Relaxed structures from a DFT study of CH4 adsorbed on bare Ta(110)

They can include metastable forms and reference structures, such as a clean host or a free molecule. Learned potentials proposed many of the starting structures, and made any amorphous part.

A slab (CH4Ta64), relaxed in r2SCAN+rVV10 with the first 32 atoms held:
69
Lattice="11.4097 0 0 -3.8032 10.7572 0 0 0 24" pbc="T T F"
Ta 0.951 1.345 5
Ta 3.803 1.345 5
Ta 6.656 1.345 5
Ta 9.508 1.345 5
Ta 0 4.034 5
Ta 2.852 4.034 5
Ta 5.705 4.034 5
Ta 8.557 4.034 5
Ta -0.951 6.723 5
Ta 1.902 6.723 5
Ta 4.754 6.723 5
Ta 7.606 6.723 5
Ta -1.902 9.412 5
Ta 0.951 9.412 5
Ta 3.803 9.412 5
Ta 6.656 9.412 5
Ta 0 0 7.329
Ta 2.852 0 7.329
Ta 5.705 0 7.329
Ta 8.557 0 7.329
Ta -0.951 2.689 7.329
Ta 1.902 2.689 7.329
Ta 4.754 2.689 7.329
Ta 7.606 2.689 7.329
Ta -1.902 5.379 7.329
Ta 0.951 5.379 7.329
Ta 3.803 5.379 7.329
Ta 6.656 5.379 7.329
Ta -2.852 8.068 7.329
Ta 0 8.068 7.329
Ta 2.852 8.068 7.329
Ta 5.705 8.068 7.329
Ta 0.95 1.344 9.649
Ta 3.803 1.344 9.649
Ta 9.508 1.345 9.649
Ta -0.001 4.034 9.649
Ta 8.557 4.034 9.649
Ta -0.951 6.723 9.65
Ta 7.607 6.724 9.649
Ta -1.902 9.413 9.65
Ta 0.951 9.412 9.65
Ta 3.804 9.413 9.649
Ta 6.656 9.413 9.649
Ta 6.655 1.345 9.65
Ta 2.854 4.036 9.652
Ta 5.705 4.034 9.65
Ta 1.901 6.724 9.65
Ta 4.753 6.722 9.652
Ta 0 0 11.885
Ta 2.852 -0.001 11.886
Ta 5.705 0 11.887
Ta 8.558 0.001 11.886
Ta -0.952 2.689 11.886
Ta 1.901 2.689 11.88
Ta 4.757 2.685 11.883
Ta 7.608 2.689 11.886
Ta -1.902 5.379 11.887
Ta 0.945 5.38 11.883
Ta 3.804 5.379 11.894
Ta 6.66 5.378 11.882
Ta -2.852 8.069 11.886
Ta -0.002 8.069 11.886
Ta 2.85 8.072 11.882
Ta 5.705 8.068 11.883
H 4.454 4.85 15.107
H 2.995 5.872 15.141
C 3.552 5.098 15.669
H 2.932 4.208 15.765
H 3.833 5.465 16.654

A slab (CH4Ta64), relaxed in r2SCAN+rVV10 with the first 32 atoms held:
69
Lattice="11.4097 0 0 -3.8032 10.7572 0 0 0 24" pbc="T T F"
Ta 0.951 1.345 5
Ta 3.803 1.345 5
Ta 6.656 1.345 5
Ta 9.508 1.345 5
Ta 0 4.034 5
Ta 2.852 4.034 5
Ta 5.705 4.034 5
Ta 8.557 4.034 5
Ta -0.951 6.723 5
Ta 1.902 6.723 5
Ta 4.754 6.723 5
Ta 7.606 6.723 5
Ta -1.902 9.412 5
Ta 0.951 9.412 5
Ta 3.803 9.412 5
Ta 6.656 9.412 5
Ta 0 0 7.329
Ta 2.852 0 7.329
Ta 5.705 0 7.329
Ta 8.557 0 7.329
Ta -0.951 2.689 7.329
Ta 1.902 2.689 7.329
Ta 4.754 2.689 7.329
Ta 7.606 2.689 7.329
Ta -1.902 5.379 7.329
Ta 0.951 5.379 7.329
Ta 3.803 5.379 7.329
Ta 6.656 5.379 7.329
Ta -2.852 8.068 7.329
Ta 0 8.068 7.329
Ta 2.852 8.068 7.329
Ta 5.705 8.068 7.329
Ta 6.656 1.345 9.649
Ta 9.508 1.345 9.65
Ta 0 4.034 9.649
Ta 2.853 4.034 9.649
Ta 5.705 4.034 9.649
Ta 8.557 4.034 9.649
Ta -0.951 6.723 9.65
Ta 1.902 6.724 9.65
Ta 4.754 6.723 9.649
Ta 7.606 6.723 9.649
Ta 3.803 9.413 9.65
Ta 6.655 9.412 9.649
Ta 0.951 1.345 9.65
Ta 3.803 1.343 9.652
Ta -1.9 9.414 9.652
Ta 0.951 9.412 9.651
Ta 2.854 0 11.892
Ta 5.708 -0.001 11.883
Ta 8.557 -0.001 11.887
Ta 11.404 0.001 11.882
Ta -0.952 2.691 11.886
Ta 1.899 2.693 11.883
Ta 4.755 2.689 11.883
Ta 7.607 2.69 11.886
Ta -1.902 5.378 11.886
Ta 0.951 5.378 11.886
Ta 3.804 5.379 11.886
Ta 6.656 5.378 11.885
Ta -2.852 8.066 11.88
Ta 0.003 8.064 11.884
Ta 2.855 8.066 11.886
Ta 5.704 8.067 11.886
H -0.411 10.665 15.1
H 1.677 0.338 15.306
H -1.58 9.435 15.634
C -1.309 10.487 15.694
H 2.693 0.004 16.728

A slab (CH4Ta64), relaxed in r2SCAN+rVV10 with the first 32 atoms held:
69
Lattice="11.4097 0 0 -3.8032 10.7572 0 0 0 24" pbc="T T F"
Ta 0.951 1.345 5
Ta 3.803 1.345 5
Ta 6.656 1.345 5
Ta 9.508 1.345 5
Ta 0 4.034 5
Ta 2.852 4.034 5
Ta 5.705 4.034 5
Ta 8.557 4.034 5
Ta -0.951 6.723 5
Ta 1.902 6.723 5
Ta 4.754 6.723 5
Ta 7.606 6.723 5
Ta -1.902 9.412 5
Ta 0.951 9.412 5
Ta 3.803 9.412 5
Ta 6.656 9.412 5
Ta 0 0 7.329
Ta 2.852 0 7.329
Ta 5.705 0 7.329
Ta 8.557 0 7.329
Ta -0.951 2.689 7.329
Ta 1.902 2.689 7.329
Ta 4.754 2.689 7.329
Ta 7.606 2.689 7.329
Ta -1.902 5.379 7.329
Ta 0.951 5.379 7.329
Ta 3.803 5.379 7.329
Ta 6.656 5.379 7.329
Ta -2.852 8.068 7.329
Ta 0 8.068 7.329
Ta 2.852 8.068 7.329
Ta 5.705 8.068 7.329
Ta 0.951 1.344 9.649
Ta 3.803 1.344 9.649
Ta 6.655 1.345 9.65
Ta 9.508 1.345 9.649
Ta -0.001 4.034 9.649
Ta 8.557 4.034 9.65
Ta -0.951 6.723 9.65
Ta 7.607 6.724 9.649
Ta -1.902 9.412 9.65
Ta 0.951 9.412 9.65
Ta 3.803 9.413 9.65
Ta 6.656 9.413 9.649
Ta 2.853 4.035 9.651
Ta 5.705 4.034 9.65
Ta 1.901 6.724 9.651
Ta 4.753 6.722 9.651
Ta 0 0 11.885
Ta 2.852 -0.001 11.886
Ta 5.705 0 11.886
Ta 8.557 0.001 11.886
Ta -0.952 2.689 11.886
Ta 1.902 2.689 11.882
Ta 4.755 2.686 11.883
Ta 7.608 2.688 11.886
Ta -1.902 5.379 11.886
Ta 0.946 5.38 11.883
Ta 3.804 5.376 11.892
Ta 6.659 5.378 11.884
Ta -2.852 8.068 11.886
Ta -0.002 8.069 11.886
Ta 2.849 8.072 11.883
Ta 5.706 8.067 11.88
H 3.567 4.831 15.139
H 4.631 6.212 15.498
H 2.866 6.429 15.478
C 3.675 5.744 15.727
H 3.632 5.493 16.785

A slab (CH4Ta64), relaxed in rev-vdW-DF2 with the first 32 atoms held:
69
Lattice="11.4314 0 0 -3.8105 10.7776 0 0 0 24.0456" pbc="T T F"
Ta 0.953 1.348 5.009
Ta 3.81 1.348 5.009
Ta 6.669 1.348 5.009
Ta 9.526 1.348 5.009
Ta 0 4.042 5.009
Ta 2.857 4.042 5.009
Ta 5.716 4.042 5.009
Ta 8.573 4.042 5.009
Ta -0.953 6.736 5.009
Ta 1.906 6.736 5.009
Ta 4.763 6.736 5.009
Ta 7.621 6.736 5.009
Ta -1.906 9.43 5.009
Ta 0.953 9.43 5.009
Ta 3.81 9.43 5.009
Ta 6.669 9.43 5.009
Ta 0 0 7.343
Ta 2.857 0 7.343
Ta 5.716 0 7.343
Ta 8.573 0 7.343
Ta -0.953 2.694 7.343
Ta 1.906 2.694 7.343
Ta 4.763 2.694 7.343
Ta 7.621 2.694 7.343
Ta -1.906 5.389 7.343
Ta 0.953 5.389 7.343
Ta 3.81 5.389 7.343
Ta 6.669 5.389 7.343
Ta -2.857 8.083 7.343
Ta 0 8.083 7.343
Ta 2.857 8.083 7.343
Ta 5.716 8.083 7.343
Ta 0.952 1.347 9.667
Ta 3.81 1.347 9.668
Ta 6.668 1.347 9.668
Ta 9.526 1.347 9.668
Ta 0 4.042 9.668
Ta 2.858 4.043 9.669
Ta 5.716 4.042 9.668
Ta 8.573 4.042 9.668
Ta -0.953 6.736 9.668
Ta 1.905 6.736 9.668
Ta 4.763 6.736 9.669
Ta 7.621 6.736 9.668
Ta -1.905 9.431 9.668
Ta 0.953 9.431 9.668
Ta 3.81 9.431 9.668
Ta 6.668 9.431 9.668
Ta 0 0 11.902
Ta 2.858 0 11.903
Ta 5.715 0 11.904
Ta 8.574 0.001 11.903
Ta -0.953 2.694 11.903
Ta 1.905 2.694 11.899
Ta 4.764 2.692 11.901
Ta 7.622 2.694 11.903
Ta -1.905 5.389 11.904
Ta 0.949 5.39 11.901
Ta 3.811 5.389 11.904
Ta 6.671 5.388 11.901
Ta -2.857 8.084 11.903
Ta -0.001 8.084 11.903
Ta 2.856 8.086 11.901
Ta 5.716 8.083 11.901
H 4.426 4.982 15.304
H 2.912 5.941 15.339
H 2.906 4.236 15.888
C 3.492 5.163 15.852
H 3.727 5.494 16.871

A slab (CH4Ta64), relaxed in vdW-DF2 with the first 32 atoms held:
69
Lattice="11.7143 0 0 -3.9048 11.0444 0 0 0 24.6408" pbc="T T F"
Ta 0.976 1.381 5.133
Ta 3.905 1.381 5.133
Ta 6.834 1.381 5.133
Ta 9.762 1.381 5.133
Ta 0 4.142 5.133
Ta 2.928 4.142 5.133
Ta 5.857 4.142 5.133
Ta 8.786 4.142 5.133
Ta -0.976 6.902 5.133
Ta 1.953 6.902 5.133
Ta 4.881 6.902 5.133
Ta 7.809 6.902 5.133
Ta -1.953 9.663 5.133
Ta 0.976 9.663 5.133
Ta 3.905 9.663 5.133
Ta 6.834 9.663 5.133
Ta 0 0 7.525
Ta 2.928 0 7.525
Ta 5.857 0 7.525
Ta 8.786 0 7.525
Ta -0.976 2.761 7.525
Ta 1.953 2.761 7.525
Ta 4.881 2.761 7.525
Ta 7.809 2.761 7.525
Ta -1.953 5.523 7.525
Ta 0.976 5.523 7.525
Ta 3.905 5.523 7.525
Ta 6.834 5.523 7.525
Ta -2.928 8.283 7.525
Ta 0 8.283 7.525
Ta 2.928 8.283 7.525
Ta 5.857 8.283 7.525
Ta 0.976 1.38 9.906
Ta 3.905 1.38 9.906
Ta 6.833 1.381 9.907
Ta 9.762 1.381 9.907
Ta -0.001 4.142 9.906
Ta 2.929 4.141 9.906
Ta 5.857 4.142 9.907
Ta 8.786 4.142 9.906
Ta -0.977 6.903 9.907
Ta 1.952 6.903 9.906
Ta 4.881 6.903 9.906
Ta 7.81 6.903 9.906
Ta -1.952 9.664 9.907
Ta 0.976 9.664 9.906
Ta 3.905 9.664 9.906
Ta 6.833 9.664 9.907
Ta 0 0 12.192
Ta 2.928 0 12.193
Ta 5.857 0 12.193
Ta 8.786 0 12.192
Ta -0.976 2.761 12.192
Ta 1.953 2.76 12.191
Ta 4.881 2.761 12.193
Ta 7.81 2.761 12.192
Ta -1.953 5.522 12.193
Ta 0.974 5.522 12.189
Ta 3.907 5.521 12.19
Ta 6.834 5.522 12.193
Ta -2.929 8.284 12.193
Ta 0 8.284 12.192
Ta 2.928 8.285 12.19
Ta 5.857 8.283 12.192
H 1.991 4.984 15.985
H 3.437 6.021 16.009
H 1.817 6.753 16.078
C 2.422 5.901 16.389
H 2.443 5.845 17.477
